Relaxed structures: P63/mmc TaS2(0001) on Pnma PtGe(101)

13 cells of TaS2(0001) on 4 of PtGe(101), with [5-4-10] along [1-1-1]; the film is strained by +4.3% and −4.0% in the plane and +0.0% along its normal. The learned potential PET-MAD placed the film on the substrate, for up to three pairs of terminations. DFT then relaxed up to 6 Å on each side of the interface, with the rest of the substrate held and the rest of the film rigid, and the same atoms of each slab alone.

The interface (48 Ge, 48 Pt, 52 S and 26 Ta atoms), relaxed in r2SCAN+rVV10:
174
Lattice="3.7128 8.3815 0 -11.1385 8.3815 0 0 0 35.84" pbc="T T F"
Ge -6.499 6.091 6.725
Ge -2.786 6.091 6.725
Ge 0.927 6.091 6.725
Ge -6.499 14.472 6.725
Pt -4.647 4.451 6.989
Pt -0.934 4.451 6.989
Pt -10.212 8.569 6.983
Pt -6.499 8.569 6.983
Pt -2.786 8.569 6.983
Pt 0.926 8.569 6.983
Pt -8.36 12.833 6.989
Pt -4.647 12.833 6.989
Ge -2.787 2.659 7.437
Ge 0.926 2.659 7.437
Ge -6.499 11.04 7.437
Ge -2.787 11.04 7.437
Ge -8.353 8.788 8.489
Ge -4.64 8.788 8.489
Ge -0.928 8.788 8.489
Ge 2.785 8.788 8.489
Ge -4.636 5.336 9.23
Ge -0.923 5.336 9.23
Ge -8.349 13.717 9.23
Ge -4.636 13.717 9.23
Pt -0.936 2.807 9.378
Pt -6.492 6.993 9.419
Pt -2.779 6.993 9.419
Pt 0.933 6.993 9.419
Pt -8.362 11.188 9.378
Pt -4.649 11.188 9.378
Pt -0.936 11.188 9.378
Pt -6.492 15.375 9.419
Pt -2.789 4.567 10.999
Pt 0.923 4.567 10.999
Pt -8.352 8.761 11.002
Pt -4.639 8.761 11.002
Pt -0.926 8.761 11.002
Pt 2.787 8.761 11.002
Pt -6.502 12.949 10.999
Pt -2.789 12.949 10.999
Ge -10.21 10.468 11.089
Ge -6.497 10.468 11.089
Ge -2.784 10.468 11.089
Ge 0.928 10.468 11.089
Ge -6.497 7.055 11.858
Ge -2.785 7.055 11.858
Ge 0.928 7.055 11.858
Ge -6.497 15.436 11.858
Ge -4.641 4.807 12.678
Ge -0.928 4.807 12.678
Ge -8.354 13.189 12.678
Ge -4.641 13.189 12.678
Ge -0.934 1.402 13.393
Ge -8.334 9.772 13.431
Ge -4.647 9.795 13.44
Ge -0.936 9.806 13.411
Pt -2.789 3.121 13.514
Pt 0.935 3.1 13.491
Pt -8.359 7.29 13.563
Pt -4.642 7.315 13.565
Pt -0.936 7.318 13.557
Pt 2.763 7.289 13.552
Pt -6.485 11.487 13.586
Pt -2.798 11.525 13.553
Pt -4.595 4.887 15.114
Pt -0.911 4.875 15.095
Pt -10.228 9.003 15.111
Pt 0.929 9.096 15.12
Pt -2.777 9.18 15.136
Pt -8.373 13.171 15.11
Pt -4.647 13.233 15.136
Pt -6.47 9.027 15.198
Ge -6.474 6.535 15.338
Ge -2.752 6.617 15.309
Ge 0.941 6.573 15.346
Ge -6.577 14.899 15.318
Ge 0.933 3.102 15.945
Ge -2.7 3.204 15.997
Ge -6.477 11.466 16.095
Ge -2.682 11.583 16.085
Ge -0.946 1.016 16.924
Ge -8.461 9.223 16.931
Ge -0.844 9.499 16.96
Ge -4.678 9.307 17.088
Pt -2.645 7.721 17.477
Ge -4.854 14.323 17.51
Pt -0.824 3.463 17.589
Pt -6.677 7.54 17.611
Pt 0.922 7.675 17.583
Pt -8.424 11.644 17.584
Pt -4.57 11.863 17.646
Pt -6.771 15.926 17.603
Pt -4.446 3.614 17.652
Ge -0.905 5.96 17.799
Ge -4.574 6.132 17.805
Ge -8.565 14.154 17.808
S -0.455 2.944 19.902
S -3.649 3.471 19.919
S -10.633 8.009 19.936
S 0.988 8.541 19.902
S -2.195 9.132 19.9
S -8.396 10.761 19.912
S -3.06 12.458 19.924
S -7.408 7.43 19.969
S -5.27 9.918 20.008
S -6.13 13.178 20.023
S -4.412 6.624 20.148
S 1.915 5.486 20.153
S -1.245 6.054 20.155
Ta -2.246 2.117 21.424
Ta -10.217 9.957 21.432
Ta -7.082 9.367 21.523
Ta -1.701 11.079 21.466
Ta -5.564 15.091 21.511
Ta -3.063 5.312 21.634
Ta -6.271 5.969 21.589
Ta 2.401 7.419 21.569
Ta -0.807 8.006 21.568
Ta -3.927 8.631 21.591
Ta -4.803 11.832 21.574
Ta -7.875 12.502 21.637
Ta 0.075 4.716 21.653
S -0.469 2.783 23.018
S -3.606 3.384 23.007
S -10.615 8.062 23.018
S 1.894 5.5 23.127
S -1.265 6.078 23.141
S -4.43 6.682 23.105
S -7.515 7.422 23.052
S 1.021 8.684 23.057
S -2.147 9.28 23.107
S -5.298 9.933 23.109
S -8.469 10.608 23.063
S -2.967 12.443 23.063
S -6.076 13.231 23.11
S -0.922 1.047 26.013
S 1.362 3.626 26.013
S -1.779 4.271 26.013
S -4.921 4.915 26.013
S 0.505 6.849 26.013
S -2.636 7.494 26.013
S -5.778 8.139 26.013
S -8.919 8.784 26.013
S -0.351 10.073 26.013
S -3.493 10.718 26.013
S -6.635 11.363 26.013
S -4.35 13.941 26.013
S -7.491 14.586 26.013
Ta -2.265 2.364 27.557
Ta 0.019 4.943 27.557
Ta -3.122 5.587 27.557
Ta -6.264 6.232 27.557
Ta 2.304 7.522 27.557
Ta -0.837 8.166 27.557
Ta -3.979 8.811 27.557
Ta -7.121 9.456 27.557
Ta -10.262 10.101 27.557
Ta -1.694 11.39 27.557
Ta -4.836 12.035 27.557
Ta -7.977 12.679 27.557
Ta -5.693 15.258 27.557
S -0.926 1.043 29.112
S 1.359 3.622 29.112
S -1.783 4.266 29.112
S -4.925 4.911 29.112
S 0.502 6.845 29.112
S -2.64 7.49 29.112
S -5.781 8.135 29.112
S -8.923 8.78 29.112
S -0.355 10.069 29.112
S -3.497 10.714 29.112
S -6.638 11.358 29.112
S -4.353 13.937 29.112
S -7.495 14.582 29.112

The strained slab of P63/mmc TaS2(0001) alone (52 S and 26 Ta atoms), relaxed in r2SCAN+rVV10:
78
Lattice="3.7128 8.3815 0 -11.1385 8.3815 0 0 0 22.4" pbc="T T F"
S -0.399 2.846 6.611
S -3.54 3.49 6.611
S 1.886 5.424 6.611
S -1.257 6.069 6.611
S -4.398 6.714 6.61
S -7.539 7.358 6.611
S 1.029 8.648 6.611
S -2.113 9.293 6.612
S -5.254 9.937 6.611
S -8.396 10.582 6.611
S -2.97 12.516 6.611
S -6.111 13.161 6.611
S -6.968 16.384 6.611
Ta -2.198 2.169 8.168
Ta 0.087 4.75 8.168
Ta -3.057 5.393 8.168
Ta -6.196 6.037 8.168
Ta 2.37 7.327 8.168
Ta -0.769 7.972 8.168
Ta -3.913 8.617 8.168
Ta -7.054 9.261 8.168
Ta -10.196 9.907 8.168
Ta -1.627 11.197 8.168
Ta -4.77 11.841 8.168
Ta -7.91 12.485 8.168
Ta -5.625 15.064 8.168
S -0.4 2.845 9.718
S -3.541 3.489 9.718
S 1.885 5.423 9.718
S -1.257 6.068 9.717
S -4.398 6.713 9.718
S -7.54 7.357 9.718
S 1.028 8.647 9.718
S -2.114 9.292 9.717
S -5.255 9.936 9.718
S -8.397 10.581 9.718
S -2.971 12.515 9.718
S -6.112 13.16 9.718
S -6.969 16.384 9.717
S -0.941 1.05 12.672
S 1.344 3.629 12.672
S -1.798 4.273 12.672
S -4.939 4.918 12.672
S 0.487 6.852 12.672
S -2.655 7.497 12.672
S -5.796 8.142 12.672
S -8.938 8.786 12.672
S -0.37 10.076 12.672
S -3.511 10.721 12.672
S -6.653 11.366 12.672
S -4.368 13.944 12.672
S -7.51 14.589 12.672
Ta -2.284 2.367 14.216
Ta 0.001 4.946 14.216
Ta -3.141 5.59 14.216
Ta -6.282 6.235 14.216
Ta 2.286 7.524 14.216
Ta -0.856 8.169 14.216
Ta -3.998 8.814 14.216
Ta -7.139 9.459 14.216
Ta -10.281 10.104 14.216
Ta -1.713 11.393 14.216
Ta -4.854 12.038 14.216
Ta -7.996 12.682 14.216
Ta -5.711 15.261 14.216
S -0.945 1.046 15.771
S 1.34 3.625 15.771
S -1.802 4.269 15.771
S -4.943 4.914 15.771
S 0.483 6.848 15.771
S -2.658 7.493 15.771
S -5.8 8.138 15.771
S -8.942 8.782 15.771
S -0.374 10.072 15.771
S -3.515 10.717 15.771
S -6.657 11.361 15.771
S -4.372 13.94 15.771
S -7.514 14.585 15.771

The interface (48 Ge, 48 Pt, 52 S and 26 Ta atoms), relaxed in r2SCAN+rVV10:
174
Lattice="3.7128 8.3815 0 -11.1385 8.3815 0 0 0 35.84" pbc="T T F"
Ge -8.353 8.673 6.535
Ge -4.64 8.673 6.535
Ge -0.927 8.673 6.535
Ge 2.786 8.673 6.535
Ge -4.641 5.196 7.096
Ge -0.928 5.196 7.096
Ge -8.354 13.578 7.096
Ge -4.641 13.578 7.096
Pt -6.502 6.974 7.309
Pt -2.789 6.974 7.309
Pt 0.923 6.974 7.309
Pt -6.502 15.356 7.309
Pt -0.928 2.718 7.49
Pt -8.353 11.099 7.49
Pt -4.64 11.099 7.49
Pt -0.928 11.099 7.49
Pt -2.788 4.579 8.968
Pt 0.924 4.579 8.968
Pt -8.356 8.641 9.039
Pt -4.643 8.641 9.039
Pt -0.931 8.641 9.039
Pt 2.782 8.641 9.039
Ge -10.21 10.428 8.986
Ge -6.497 10.428 8.986
Ge -2.784 10.428 8.986
Ge 0.928 10.428 8.986
Pt -6.501 12.96 8.968
Pt -2.788 12.96 8.968
Ge -6.497 7.001 9.784
Ge -2.784 7.001 9.784
Ge 0.929 7.001 9.784
Ge -6.497 15.382 9.784
Ge -4.642 4.773 10.636
Ge -0.929 4.773 10.636
Ge -8.355 13.154 10.636
Ge -4.642 13.155 10.636
Ge -0.927 1.355 11.377
Ge -8.352 9.737 11.377
Ge -4.64 9.737 11.377
Ge -0.927 9.737 11.377
Pt -2.785 3.06 11.476
Pt 0.928 3.06 11.476
Pt -8.354 7.241 11.544
Pt -4.641 7.241 11.544
Pt -0.929 7.241 11.544
Pt 2.784 7.241 11.544
Pt -6.497 11.442 11.476
Pt -2.785 11.442 11.476
Pt -2.771 9.05 13.046
Pt -0.892 4.749 13.118
Pt -4.635 4.768 13.105
Ge 0.93 6.499 13.14
Pt -10.193 9.075 13.142
Pt -6.549 9.058 13.116
Pt 0.991 9.065 13.106
Pt -8.357 13.152 13.117
Pt -4.662 13.191 13.115
Ge -6.486 6.51 13.179
Ge -2.772 6.493 13.177
Ge -6.508 14.916 13.19
Ge -2.721 3.106 13.982
Ge -6.558 11.497 14
Ge -2.755 11.526 13.98
Ge 0.929 3.072 14.055
Ge -4.614 9.36 14.729
Ge -0.929 9.309 14.765
Ge -0.925 0.859 15.078
Ge -8.309 9.229 15.114
Pt -6.295 7.572 15.445
Pt -2.78 7.581 15.416
Pt 0.849 7.556 15.376
Ge -8.409 14.19 15.527
Pt -6.44 15.964 15.46
Ge -4.546 5.8 15.64
Ge -1.028 5.79 15.591
Pt -4.644 11.773 15.627
Ge -4.533 14.269 15.576
Pt -0.845 11.718 15.667
Pt -0.983 3.288 15.828
Pt -8.365 11.629 15.843
Pt -6.493 13.542 16.928
Pt -6.45 5.271 17.137
Pt 0.858 5.321 17.072
Pt -4.599 9.344 17.178
Pt -1.126 9.327 17.218
Pt -2.798 5.247 17.297
Ge -2.966 2.721 17.608
Ge 0.903 2.904 17.576
Ge -6.446 11.127 17.619
Ge -2.879 11.2 17.632
Pt -0.983 1.003 17.692
Pt -8.729 9.222 17.798
Ge 0.752 7.785 17.899
Ge -2.892 7.671 17.985
Ge -6.585 7.839 17.951
Ge -6.793 15.804 17.97
S 1.411 4.069 20.071
S -1.775 4.766 20.095
S -6.563 11.812 20.14
S -0.875 1.476 20.15
S -4.899 5.364 20.178
S 0.543 7.37 20.203
S -8.833 9.256 20.201
S -0.294 10.596 20.192
S -3.437 11.212 20.202
S -4.298 14.397 20.179
S -7.411 15.084 20.2
S -2.631 7.971 20.29
S -5.768 8.543 20.252
Ta -0.413 3.491 21.65
Ta 1.884 5.953 21.675
Ta -1.254 6.574 21.727
Ta 1.015 9.286 21.733
Ta -5.248 10.522 21.741
Ta -8.371 11.218 21.697
Ta -6.081 13.72 21.723
Ta -3.531 4.096 21.752
Ta -4.441 7.214 21.795
Ta -7.56 7.861 21.797
Ta -10.675 8.577 21.755
Ta -2.092 9.922 21.76
Ta -2.959 13.114 21.766
S -0.859 1.573 23.224
S 1.388 4.105 23.224
S 0.559 7.323 23.219
S -8.865 9.305 23.246
S -7.48 15.05 23.243
S -1.72 4.741 23.281
S -4.885 5.36 23.339
S -2.581 7.964 23.263
S -5.737 8.622 23.302
S -0.293 10.572 23.312
S -3.457 11.19 23.3
S -6.593 11.835 23.267
S -4.339 14.387 23.329
S 0.878 2.298 26.219
S -2.264 2.943 26.219
S 0.021 5.522 26.219
S -3.12 6.166 26.219
S -6.262 6.811 26.219
S -9.404 7.456 26.219
S 2.306 8.101 26.219
S -0.836 8.745 26.219
S -3.977 9.39 26.219
S -7.119 10.035 26.219
S -1.692 11.969 26.219
S -4.834 12.614 26.219
S -7.976 13.258 26.219
Ta -0.465 3.615 27.764
Ta -3.606 4.26 27.764
Ta 1.82 6.194 27.764
Ta -1.322 6.839 27.764
Ta -4.463 7.483 27.764
Ta -7.605 8.128 27.764
Ta -10.746 8.773 27.764
Ta 0.963 9.418 27.764
Ta -2.179 10.062 27.764
Ta -5.32 10.707 27.764
Ta -8.462 11.352 27.764
Ta -3.035 13.286 27.764
Ta -6.177 13.931 27.764
S 0.874 2.294 29.319
S -2.267 2.939 29.319
S 0.018 5.518 29.319
S -3.124 6.162 29.319
S -6.266 6.807 29.319
S -9.407 7.452 29.319
S 2.302 8.097 29.319
S -0.839 8.741 29.319
S -3.981 9.386 29.319
S -7.122 10.031 29.319
S -1.696 11.965 29.319
S -4.838 12.61 29.319
S -7.979 13.254 29.319
